Relaxed structures from a DFT study of interstitial O in a stack of amorphous HfO2 and amorphous SiO2 between TiN(001) electrodes with 1.7 more O per nm²

They can include metastable forms and reference structures, such as a clean host or a free molecule. Learned potentials proposed many of the starting structures, and made any amorphous part.

A periodic cell (Hf35N65O123Si24Ti65), relaxed in r2SCAN:
312
Lattice="10.79 0 0 0 10.79 0 -0.2897 2.055 31.5144" pbc="T T T"
N 6.387 0.31 0.036
N 3.936 1.958 0.041
N 5.543 4.439 0.008
N 9.696 5.327 0.026
N 7.191 6.902 0.047
N 0.573 7.737 -0.001
N 4.688 8.575 0.044
N 8.858 9.444 0.022
N 2.247 10.252 0.021
N 8.041 2.757 0.058
Ti 3.488 4.04 0.119
Ti 1.006 5.716 0.095
Ti 5.131 6.518 0.128
Ti 2.652 8.151 0.125
Ti 4.3 10.643 0.068
Ti 5.986 2.347 0.154
N 10.136 3.201 1.949
Ti 6.417 0.289 2.135
N 8.473 0.708 2.092
Ti 10.542 1.118 2.061
N 1.816 1.533 2.059
Ti 3.859 1.926 2.119
N 5.978 2.356 2.117
Ti 8.092 2.762 2.094
Ti 1.402 3.551 2.079
N 3.491 4.023 2.092
Ti 5.613 4.442 2.146
N 7.634 4.849 2.079
Ti 9.663 5.288 2.079
N 0.985 5.695 2.063
Ti 3.063 6.097 2.098
N 5.148 6.52 2.105
Ti 7.247 6.937 2.103
N 9.284 7.367 2.066
Ti 0.516 7.804 2.114
N 2.637 8.185 2.099
Ti 4.745 8.61 2.14
N 6.808 9.008 2.081
Ti 8.873 9.439 2.09
N 0.152 9.845 2.058
Ti 2.207 10.303 2.104
N 4.313 10.664 2.109
Ti 10.126 3.198 3.981
N 6.387 0.277 4.243
N 3.879 1.943 4.241
Ti 5.985 2.333 4.205
N 1.43 3.619 4.177
Ti 3.486 4.041 4.171
N 5.577 4.435 4.223
N 9.7 5.309 4.176
Ti 1 5.693 4.191
N 3.072 6.104 4.23
Ti 5.145 6.528 4.196
N 7.223 6.926 4.23
Ti 9.27 7.359 4.222
N 0.572 7.776 4.203
Ti 2.659 8.163 4.214
N 4.731 8.588 4.233
Ti 6.793 9.022 4.213
N 8.87 9.43 4.212
Ti 0.169 9.855 4.22
N 2.219 10.261 4.249
Ti 4.283 10.652 4.234
Ti 8.476 0.728 4.316
N 10.528 1.145 4.254
Ti 1.788 1.55 4.309
N 8.078 2.778 4.27
Ti 7.666 4.828 4.273
O 10.405 3.622 5.922
Ti 1.57 3.664 6.314
N 3.511 4.031 6.306
Ti 5.521 4.43 6.305
Ti 9.682 5.452 6.29
N 1.013 5.721 6.329
N 5.151 6.509 6.319
Ti 0.579 7.784 6.321
N 2.658 8.172 6.336
Ti 4.741 8.577 6.323
Ti 8.866 9.36 6.339
N 8.406 0.632 6.396
Ti 10.501 0.944 6.407
N 1.759 1.547 6.381
Ti 3.892 1.935 6.415
N 5.908 2.321 6.351
Ti 7.875 2.719 6.442
N 7.647 4.817 6.361
Ti 3.092 6.111 6.394
Ti 7.203 6.911 6.383
N 9.278 7.372 6.369
N 6.795 8.985 6.393
N 0.159 9.785 6.384
Ti 2.219 10.237 6.398
N 4.291 10.64 6.368
Ti 6.361 11.028 6.351
N 9.822 2.758 6.849
Ti 1.697 1.59 8.429
N 1.313 3.618 8.422
Ti 3.472 4.048 8.384
N 5.52 4.418 8.374
Ti 7.599 4.766 8.443
N 9.69 5.216 8.375
Ti 0.912 5.665 8.418
Ti 5.163 6.528 8.401
N 0.574 7.74 8.437
Ti 2.679 8.148 8.421
N 4.762 8.572 8.415
N 8.883 9.369 8.431
Ti 4.345 10.558 8.39
Ti 8.413 0.612 8.475
N 3.826 1.921 8.54
Ti 5.909 2.322 8.457
N 3.069 6.086 8.532
N 7.225 6.893 8.549
Ti 9.317 7.333 8.485
Ti 0.146 9.74 8.508
N 6.342 11.033 8.489
Ti 6.798 9.028 8.573
N 10.522 1.039 8.655
N 7.961 2.721 8.7
Ti 10.061 3.236 8.711
N 2.253 10.224 8.728
O 2.909 8.062 10.449
O 5.78 2.471 10.498
O 7.564 4.745 10.522
O 5.185 6.443 10.535
O 9.23 7.092 10.537
O 0.187 9.845 10.521
O 8.489 11.448 10.525
O 1.638 1.933 10.623
O 3.12 4.016 10.556
O 1.003 5.793 10.574
O 7.131 8.884 10.619
Hf 3.806 2.076 10.69
Hf 3.254 6.101 10.683
Hf 7.176 6.757 10.737
O 10.073 3.027 10.773
Hf 7.708 2.729 10.958
Hf 10.583 0.965 11.116
Hf 2.157 9.77 11.053
O 3.952 10.828 11.233
Hf 1.052 3.945 11.453
Hf 10.479 7.054 12.038
Hf 7.894 10.117 12.056
O 1.386 8.16 12.396
O 6.801 1.136 12.49
O 1.315 11.085 12.511
O 10.479 5.038 12.65
O 2.606 5.466 12.623
O 9.422 1.051 12.751
O 3.823 2.142 12.751
O 9.36 8.781 12.756
O 7.97 3.454 12.875
O 7.146 6.645 12.852
O 6.086 9.505 12.952
O 5.093 4.454 13.188
Hf 4.91 11.192 13.211
O 1.376 3.148 13.494
Hf 6.854 4.824 13.838
O 4.161 7.662 13.828
Hf 2.301 7.147 13.854
Hf 3.386 3.905 14.001
Hf 8.045 1.733 14.114
O 10.524 6.973 14.198
Hf 6.11 7.895 14.178
Hf 1.836 1.039 14.317
O 3.349 10.36 14.289
O 8.205 10.38 14.412
Hf -0.133 4.696 14.633
Hf 9.816 8.964 14.77
O 1.815 5.463 15.048
O 0.211 10.708 15.012
O 5.952 11.622 14.952
O 3.523 2.079 15.101
O 9.673 2.912 15.071
O 6.771 3.223 15.205
O 6.069 6.155 15.245
O 1.749 8.367 15.401
O 8.558 5.173 15.496
O 8.003 8.1 15.479
O 4.205 4.246 15.85
O 5.517 9.068 15.79
Hf 3.533 9.203 16.132
O 1.27 2.013 16.227
O 8.191 1.435 16.256
Hf 5.112 2.279 16.287
Hf 7.129 10.3 16.269
O 3.486 7.033 16.533
Hf 10.252 1.107 16.562
O -0.032 5.294 16.748
O 10.325 7.878 16.704
Hf 8.211 3.488 16.794
Hf 1.41 6.797 16.822
Hf 5.012 5.726 16.884
Hf 8.626 6.706 16.905
O 9.192 10.084 16.931
O 3.137 10.884 16.97
O 6.225 3.909 17.539
O 6.082 11.584 17.537
O 9.879 2.766 17.747
O 6.733 6.773 17.719
Hf 2.235 1.582 17.994
O 4.096 2.551 18.129
O 0.508 11.063 18.124
O 1.484 8.46 18.186
O 6.998 9.347 18.165
O 8.679 4.966 18.273
Hf 10.312 9.209 18.402
O 4.14 8.99 18.522
Hf 0.067 4.295 18.604
O 1.606 5.788 18.638
O 4.477 6.23 18.778
O 9.142 7.463 18.99
O 1.498 3.113 19.086
Hf 5.747 7.949 19.072
O 7.529 2.14 19.184
Hf 5.808 3.09 19.336
Hf 7.035 11.004 19.34
Hf 2.526 9.181 19.72
O 9.008 10.337 19.918
O 2.725 11.32 19.876
Hf 2.947 5.741 20.12
Hf 8.417 5.936 20.13
O 5.329 12.014 20.149
O 0.457 9.303 20.384
O 7.038 4.333 20.57
O 4.58 4.499 20.643
O 10.161 4.787 20.554
O 6.316 6.692 20.636
O 6.303 9.395 20.614
O 3.073 7.594 20.708
Si 3.919 11.707 20.896
Si 10.017 10.037 21.181
Si 5.885 5.253 21.292
O 1.728 5.137 21.581
O 4.137 10.262 21.639
O 3.732 2.151 21.92
O 10.576 11.332 21.934
Si 0.299 4.541 21.96
O 8.423 6.24 22.048
Si 5.686 9.828 22.041
O 0.389 2.97 22.293
O 9.3 9.073 22.271
O 6.529 11.143 22.503
O 5.757 5.219 22.882
Si 0.447 1.544 23.007
O 5.651 8.747 23.224
O 10.376 5.184 23.262
O 1.979 11.895 23.338
Si 3.365 1.903 23.51
O 6.566 2.81 23.486
Si 8.937 5.893 23.527
O 0.656 8.477 23.605
Si 9.828 8.654 23.762
Si 6.229 12.057 23.832
O 3.199 9.208 24.023
Si 6.419 4.323 24.079
O 4.626 11.869 24.119
O 7.885 4.956 24.343
O 9.14 7.3 24.289
O 3.194 3.21 24.438
O 10.497 12.212 24.435
Si 4.627 8.577 24.467
Si 1.769 8.895 24.711
O 4.351 7.018 24.791
O 9.549 9.817 24.839
O 7.1 11.496 25.028
O 5.418 4.27 25.353
Si -0.214 10.924 25.444
O 1.251 10.221 25.456
Si 3.866 3.931 25.749
O 1.975 7.67 25.756
O 5.149 9.216 25.859
Si 3.312 6.803 26.044
O 2.989 5.248 26.064
Si 7.175 11.604 26.652
O 7.89 2.234 26.928
O 10.259 11.358 26.931
O 3.775 3.124 27.129
O 7.88 10.228 27.126
O 5.643 11.752 27.174
O 4.023 7.39 27.387
Si 4.936 8.745 27.425
O 8.239 4.835 27.563
O 8.698 7.524 27.597
O 1.711 12.448 27.618
O 10.199 3.022 27.81
Si 8.6 3.291 27.945
Si 0.131 12.374 28.014
O 6.339 8.493 28.138
Si 7.928 8.904 28.09
Si 2.843 2.557 28.341
O 4.181 9.914 28.277
Si 8.572 6.142 28.514
Si 5.016 11.298 28.597
O 3.939 12.411 29.19
O 8.089 2.926 29.432
O 2.106 3.543 29.364
O 9.812 5.661 29.439
O 8.682 9.331 29.447
O 7.348 6.524 29.521
O -0.069 11.807 29.485
O 6.251 11.083 29.569
Ti 8.155 2.787 31.243
Ti 1.608 3.606 31.208
Ti 9.88 5.279 31.311
Ti 7.298 6.87 31.315
Ti 8.957 9.371 31.257
Ti -0.126 11.909 31.332
Ti 6.503 11.1 31.43
N 10.281 3.186 31.455
N 1.163 5.665 31.461
N 2.773 8.16 31.466
